Crystal record: RaPbTeO6 (P312)

The starting structure is a guess, made by putting other elements into another crystal's structure, with its cell estimated from like compounds, by learned potentials and a fit to DFT's volumes.

We optimised the atoms and lattice with plane-wave r2SCAN in our DFT code, keeping the symmetry. We then ran the hybrid HSE06 (VASP) on the result. For comparison we relaxed it with PBEsol (our DFT code).

Computing times, on virtual CPUs of a shared AMD EPYC server
Method | k-points | One run
r2SCAN (our DFT code) | 5×5×4 | 39 s on 1 CPU
PBEsol (our DFT code) | 5×5×4 | 35 s on 1 CPU
r2SCAN+rVV10 (our DFT code) | 5×5×4 | 21 s on 1 CPU
mTASK (VASP) | 5×5×4 | not given
HISS (our DFT code) | 3×3×3 | 90 s on 1 CPU
HSE06 (VASP) | 3×3×3 | not given
One run is the wall time to compute the 9-atom cell from scratch, at fixed geometry with those k-points, plus any analysis of its bands, orbitals and charges, which differs between methods.

Spin-orbit coupling is left out of the properties listed below, though the crystal holds Pb, Ra and Te.

Property | Method and value
Band gap (eV) | r2SCAN gives 2.24, HSE06 gives 3.19, PBEsol gives 1.74
Formation energy (eV/atom) | r2SCAN gives −1.621, PBEsol gives −1.526
Volume per atom (Å³) | r2SCAN gives 17.30, PBEsol gives 17.16
Mean static permittivity | r2SCAN gives 10.7, PBEsol gives 11.5
Bulk modulus (GPa) | PBEsol gives 79
Harmonic-mean electron mass (m_e) | r2SCAN gives 0.423, PBEsol gives 0.395

In r2SCAN the valence edge is mainly O p. mTASK in the program VASP disagrees on the harmonic-mean electron mass, giving 0.595 m_e.

At 0 K, r2SCAN finds no imaginary vibration at the zone centre.

The crystal is trigonal (P312). Its primitive cell in POSCAR format:
RaPbTeO6
1.0
5.514 0 0
-2.757 4.7753 0
0 0 5.914
O Te Pb Ra
6 1 1 1
Direct
0.3986 0.0317 0.6918
0.9683 0.3668 0.6918
0.6332 0.6014 0.6918
0.9683 0.6014 0.3082
0.6332 0.0317 0.3082
0.3986 0.3668 0.3082
0.6667 0.3333 0.5
0.3333 0.6667 0.5
0 0 0

Ra has 6 O at 2.79 Å; Te has 6 O at 1.94 Å; Pb has 6 O at 2.18 Å.